Relaxed structures: P-3m1 TiTe2(0001) on F-43m GaN(111)A

3 cells of TiTe2(0001) on 4 of GaN(111)A, with [01-10] along [10-1]; the film is strained by −2.9% and −2.9% in the plane and +3.5% along its normal. The learned potential PET-MAD placed the film on the substrate, for up to three pairs of terminations. DFT then relaxed up to 6 Å on each side of the interface, with the rest of the substrate held and the rest of the film rigid, and the same atoms of each slab alone.

The interface (36 Ga, 36 N, 12 Te and 6 Ti atoms), relaxed in r2SCAN+rVV10:
90
Lattice="6.359 0 0 -3.1795 5.5071 0 0 0 48" pbc="T T F"
N 1.621 2.769 6.944
N 4.746 2.767 6.946
N 3.185 5.475 6.946
Ga 3.185 3.671 7.49
Ga 1.376 1.044 7.559
Ga 4.993 1.042 7.56
Ga 0.004 3.416 7.559
N 1.61 0.908 9.491
N 4.754 0.907 9.491
N 0.002 3.691 9.49
N 3.182 3.671 9.51
Ga 3.182 1.857 10.13
Ga -1.606 4.579 10.129
Ga 1.61 4.579 10.129
Ga 0.002 1.836 10.159
N 0 1.836 12.081
N 3.179 1.836 12.081
N -1.59 4.589 12.081
N 1.59 4.589 12.081
Ga 0 0 12.73
Ga 3.18 0 12.73
Ga -1.59 2.754 12.73
Ga 1.59 2.754 12.73
N 0 0 14.677
N 3.18 0 14.677
N -1.59 2.754 14.677
N 1.59 2.754 14.677
Ga 1.59 0.918 15.326
Ga 4.769 0.918 15.326
Ga 0 3.671 15.326
Ga 3.179 3.671 15.326
N 1.59 0.918 17.273
N 4.769 0.918 17.273
N 0 3.671 17.273
N 3.179 3.671 17.273
Ga 0 1.836 17.922
Ga 3.179 1.836 17.922
Ga -1.59 4.589 17.922
Ga 1.59 4.589 17.922
N 0 1.836 19.869
N 3.179 1.836 19.869
N -1.59 4.589 19.869
N 1.59 4.589 19.869
Ga 0 0 20.518
Ga 3.179 0 20.518
Ga -1.59 2.754 20.518
Ga 1.59 2.754 20.518
N 0 0 22.465
N 3.179 0 22.465
N -1.59 2.754 22.465
N 1.59 2.754 22.465
Ga 1.59 0.918 23.114
Ga 4.769 0.918 23.114
Ga 0 3.671 23.114
Ga 3.179 3.671 23.114
N 1.582 0.918 25.066
N 4.779 0.917 25.072
N -0.002 3.685 25.073
N 3.177 3.66 25.072
Ga 3.179 1.82 25.698
Ga 0.004 1.852 25.703
Ga -1.602 4.592 25.694
Ga 1.597 4.588 25.709
N 3.178 1.79 27.645
N 0.011 1.881 27.664
N -1.622 4.594 27.662
N 1.608 4.581 27.673
Ga -0.013 0.045 28.283
Ga 4.749 2.748 28.288
Ga -0.005 5.464 28.286
Ga 1.626 2.743 28.369
N 1.922 2.706 30.24
Te -0.001 0.601 30.895
Te 3.881 2.725 30.857
Te 0.001 4.822 30.892
Ti 1.324 2.698 32.086
Ti 4.348 0.859 32.737
Ti -2.026 4.611 32.738
Te -0.801 2.726 34.217
Te 2.197 1.002 34.295
Te 2.181 4.434 34.285
Te 0.118 0.885 37.602
Te 3.297 2.72 37.602
Te 0.117 4.556 37.602
Ti 4.356 0.877 39.357
Ti 1.176 2.713 39.357
Ti -2.003 4.548 39.357
Te 2.237 0.884 41.121
Te -0.943 2.72 41.121
Te 2.237 4.556 41.121

The strained slab of P-3m1 TiTe2(0001) alone (12 Te and 6 Ti atoms), relaxed in r2SCAN+rVV10:
18
Lattice="6.359 0 0 -3.1795 5.5071 0 0 0 24" pbc="T T F"
Te 0.15 0.896 6.831
Te 3.33 2.732 6.831
Te 0.15 4.567 6.831
Ti 4.382 0.898 8.594
Ti 1.203 2.734 8.594
Ti -1.977 4.569 8.594
Te 2.264 0.887 10.336
Te -0.916 2.723 10.336
Te 2.264 4.559 10.336
Te 0.147 0.889 13.628
Te 3.326 2.725 13.628
Te 0.147 4.561 13.628
Ti 4.385 0.882 15.383
Ti 1.206 2.717 15.383
Ti -1.974 4.553 15.383
Te 2.266 0.889 17.147
Te -0.913 2.725 17.147
Te 2.266 4.561 17.147

The interface (36 Ga, 36 N, 12 Te and 6 Ti atoms), relaxed in r2SCAN+rVV10:
90
Lattice="6.359 0 0 -3.1795 5.5071 0 0 0 50.4" pbc="T T F"
Ga -1.561 2.764 7.117
N -1.587 2.752 9.045
N 0.002 0 9.168
N 3.179 0 9.168
N 1.591 2.751 9.169
Ga 1.591 0.917 9.574
Ga 4.771 0.885 9.633
Ga 0.03 3.687 9.636
Ga 3.155 3.686 9.632
N 1.592 0.918 11.64
N 4.771 0.925 11.64
N -0.004 3.667 11.641
N 3.188 3.667 11.64
Ga 0.008 1.832 12.24
Ga 3.177 1.832 12.24
Ga -1.588 4.595 12.24
Ga 1.592 4.589 12.239
N 0 1.836 14.208
N 3.179 1.836 14.208
N -1.59 4.589 14.208
N 1.59 4.589 14.208
Ga 0 0 14.857
Ga 3.18 0 14.857
Ga -1.59 2.754 14.857
Ga 1.59 2.754 14.857
N 0 0 16.804
N 3.18 0 16.804
N -1.59 2.754 16.804
N 1.59 2.754 16.804
Ga 1.59 0.918 17.453
Ga 4.769 0.918 17.453
Ga 0 3.671 17.453
Ga 3.179 3.671 17.453
N 1.59 0.918 19.4
N 4.769 0.918 19.4
N 0 3.671 19.4
N 3.179 3.671 19.4
Ga 0 1.836 20.049
Ga 3.179 1.836 20.049
Ga -1.59 4.589 20.049
Ga 1.59 4.589 20.049
N 0 1.836 21.996
N 3.179 1.836 21.996
N -1.59 4.589 21.996
N 1.59 4.589 21.996
Ga 0 0 22.645
Ga 3.179 0 22.645
Ga -1.59 2.754 22.645
Ga 1.59 2.754 22.645
N 0 0 24.592
N 3.179 0 24.592
N -1.59 2.754 24.592
N 1.59 2.754 24.592
Ga 1.59 0.918 25.241
Ga 4.769 0.918 25.241
Ga 0 3.671 25.241
Ga 3.179 3.671 25.241
N 1.599 0.898 27.192
N 4.78 0.938 27.191
N -0.001 3.672 27.169
N 3.156 3.674 27.191
Ga 3.178 1.837 27.784
Ga 0.027 1.826 27.855
Ga -1.614 4.57 27.857
Ga 1.583 4.62 27.855
N 3.178 1.838 29.81
N 0.084 1.862 29.785
N -1.614 4.504 29.785
N 1.521 4.654 29.784
Ga -1.52 2.693 30.222
Ga 1.607 2.85 30.22
Ga -0.096 5.479 30.221
Te 2.153 0.042 33.03
Te 5.26 1.88 33.032
Te 2.117 3.653 33.03
Ti -0.003 0.024 34.737
Ti 3.175 1.861 34.831
Ti -0.001 3.697 34.782
Te 4.254 0.011 36.514
Te 1.037 1.842 36.514
Te -2.126 3.712 36.515
Te 2.116 0.02 39.822
Te -1.064 1.856 39.822
Te 2.116 3.691 39.822
Ti -0.005 0.012 41.577
Ti 3.175 1.848 41.577
Ti -0.005 3.683 41.577
Te 4.235 0.02 43.341
Te 1.056 1.855 43.341
Te -2.124 3.691 43.341
